Relaxed structures: R-3m RbLaO2(10-14) on P63mc GaN(11-20)

2 cells of RbLaO2(10-14) on 2 of GaN(11-20), with [1-210] along [1-101]; the film is strained by +3.1% and −4.4% in the plane and +1.0% along its normal. The learned potential PET-MAD placed the film on the substrate, for up to three pairs of terminations. DFT then relaxed up to 6 Å on each side of the interface, with the rest of the substrate held and the rest of the film rigid, and the same atoms of each slab alone.

The interface (48 Ga, 14 La, 48 N, 28 O and 14 Rb atoms), relaxed in r2SCAN+rVV10:
152
Lattice="5.1828 5.512 0 -5.1828 5.512 0 0 0 50.4" pbc="T T F"
N 0.658 4.575 6.947
N -1.933 6.446 6.946
N 3.25 6.446 6.946
N 0.658 10.087 6.947
Ga -0.126 0.725 7.174
Ga -2.718 4.783 7.172
Ga 2.465 4.783 7.172
Ga -0.126 6.237 7.174
N 0.642 1.835 8.533
N -1.95 3.675 8.533
Ga -0.001 3.653 8.494
N 3.233 3.675 8.533
N 0.642 7.347 8.533
Ga -2.591 7.369 8.495
Ga 2.592 7.369 8.495
Ga -0.002 9.165 8.494
N 0.632 4.583 10.122
N -1.96 6.439 10.123
N 3.223 6.439 10.123
N 0.632 10.095 10.122
Ga -0.005 0.911 10.15
Ga -2.597 4.6 10.15
Ga 2.586 4.6 10.15
Ga -0.005 6.424 10.15
N 0.639 1.837 11.717
N -1.953 3.675 11.717
Ga 0 3.675 11.717
N 3.23 3.675 11.717
Ga -2.592 7.349 11.717
N 0.639 7.349 11.717
Ga 2.591 7.349 11.717
Ga 0 9.187 11.717
Ga 0 0.919 13.308
Ga -2.592 4.593 13.308
N 0.639 4.593 13.308
Ga 2.591 4.593 13.308
N -1.953 6.431 13.308
Ga 0 6.431 13.308
N 3.23 6.431 13.308
N 0.639 10.105 13.308
N 0.639 1.837 14.9
N -1.953 3.675 14.9
Ga 0 3.675 14.9
N 3.23 3.675 14.9
Ga -2.592 7.349 14.9
N 0.639 7.349 14.9
Ga 2.591 7.349 14.9
Ga 0 9.187 14.9
Ga 0 0.919 16.491
Ga -2.592 4.593 16.491
N 0.639 4.593 16.491
Ga 2.591 4.593 16.491
N -1.953 6.431 16.491
Ga 0 6.431 16.491
N 3.23 6.431 16.491
N 0.639 10.105 16.491
N 0.639 1.837 18.082
N -1.953 3.675 18.082
Ga 0 3.675 18.082
N 3.23 3.675 18.082
Ga -2.592 7.349 18.082
N 0.639 7.349 18.082
Ga 2.591 7.349 18.082
Ga 0 9.187 18.082
Ga -0.008 0.927 19.67
Ga -2.588 4.589 19.668
N 0.637 4.589 19.683
Ga 2.586 4.598 19.67
N -1.948 6.425 19.662
Ga 0.006 6.426 19.669
N 3.225 6.432 19.682
N 0.642 10.116 19.658
N -1.952 3.675 21.242
Ga -2.598 7.347 21.225
Ga -0.004 9.182 21.215
N 0.635 1.84 21.255
Ga -0.005 3.675 21.285
N 3.224 3.676 21.259
N 0.636 7.347 21.25
Ga 2.59 7.354 21.285
N -1.936 6.406 22.828
N 0.649 10.141 22.807
Ga -0.028 0.932 22.858
Ga -2.575 4.559 22.87
N 0.644 4.59 22.905
Ga 2.581 4.627 22.855
Ga 0.023 6.42 22.872
N 3.221 6.431 22.896
Ga -0.067 9.026 24.141
Ga -2.705 7.481 24.176
N 0.653 1.833 24.397
N -1.956 3.659 24.386
N 3.269 3.658 24.404
N 0.648 7.362 24.403
Ga -0.078 3.674 24.489
Ga 2.553 7.4 24.5
O 0.373 4.038 26.329
O 2.976 6.711 26.25
La 0.137 1.49 26.819
La 2.727 4.304 26.771
Rb -2.473 4.415 26.923
Rb 0.09 6.921 26.983
O -2.696 7.377 27.205
O -0.093 10.152 27.208
O 0.119 1.536 29.287
O 2.716 4.294 29.262
Rb -0.061 4.532 29.608
La -2.658 7.326 29.608
Rb 2.526 7.324 29.579
La -0.066 10.064 29.61
O -2.845 4.85 29.904
O -0.256 7.602 29.909
O -2.562 7.207 32.063
O 0.03 9.963 32.063
Rb -0.163 1.978 32.331
La -2.759 4.73 32.332
Rb 2.428 4.734 32.331
La -0.167 7.486 32.332
O -0.361 5.007 32.597
O 2.23 7.763 32.597
O -2.672 4.568 34.777
O -0.081 7.324 34.777
La -0.278 4.847 35.046
Rb -2.865 7.608 35.045
La 2.313 7.603 35.046
Rb -0.274 10.364 35.045
O -0.472 2.369 35.311
O 2.12 5.125 35.311
O -0.191 4.686 37.491
O 2.4 7.442 37.491
La -0.389 2.209 37.76
Rb -2.976 4.97 37.759
La 2.203 4.965 37.76
Rb -0.385 7.726 37.759
O 2.009 2.487 38.025
O 4.6 5.243 38.025
O -0.311 2.112 40.194
O 2.281 4.868 40.194
Rb -0.49 5.127 40.449
Rb 2.101 7.883 40.449
La 2.06 2.425 40.511
La 4.651 5.181 40.511
O -3.288 5.445 40.773
O -0.697 8.201 40.773
O -3.001 7.798 42.886
O -0.41 10.554 42.886
La -3.115 5.272 43.084
La -0.524 8.028 43.084
O -0.811 5.661 43.214
O 1.78 8.418 43.214
Rb -0.638 2.462 43.463
Rb 1.953 5.218 43.463

The strained slab of R-3m RbLaO2(10-14) alone (14 La, 28 O and 14 Rb atoms), relaxed in r2SCAN+rVV10:
56
Lattice="5.1828 5.512 0 -5.1828 5.512 0 0 0 30.24" pbc="T T F"
Rb -2.558 4.49 6.77
Rb 0.033 7.246 6.77
O 0.226 4.06 6.948
O 2.817 6.816 6.948
La -0.051 1.694 7.081
La 2.541 4.45 7.081
O -2.783 7.44 7.261
O -0.192 10.196 7.261
O 0.108 1.525 9.383
O 2.699 4.281 9.383
Rb -0.089 4.58 9.723
La -2.648 7.293 9.661
Rb 2.502 7.336 9.723
La -0.056 10.049 9.661
O -2.873 4.856 9.949
O -0.281 7.612 9.949
O -2.589 7.222 12.138
O 0.002 9.978 12.138
Rb -0.191 1.993 12.406
La -2.787 4.745 12.407
Rb 2.4 4.749 12.406
La -0.195 7.5 12.407
O -0.389 5.022 12.672
O 2.202 7.778 12.672
O -2.7 4.583 14.852
O -0.109 7.339 14.852
La -0.306 4.862 15.121
Rb -2.893 7.623 15.12
La 2.285 7.618 15.121
Rb -0.302 10.379 15.12
O -0.5 2.384 15.386
O 2.092 5.14 15.386
O -0.219 4.701 17.566
O 2.372 7.457 17.566
La -0.417 2.224 17.835
Rb -3.004 4.985 17.834
La 2.175 4.98 17.835
Rb -0.412 7.741 17.834
O 1.981 2.502 18.1
O 4.572 5.258 18.1
O -0.339 2.127 20.269
O 2.253 4.883 20.269
Rb -0.518 5.142 20.524
Rb 2.073 7.898 20.524
La 2.032 2.44 20.586
La 4.623 5.196 20.586
O -3.316 5.46 20.848
O -0.724 8.216 20.848
O 2.154 2.301 22.961
O 4.745 5.057 22.961
La -3.143 5.287 23.159
La -0.551 8.043 23.159
O -0.839 5.676 23.289
O 1.752 8.432 23.289
Rb -0.666 2.477 23.538
Rb 1.926 5.232 23.538
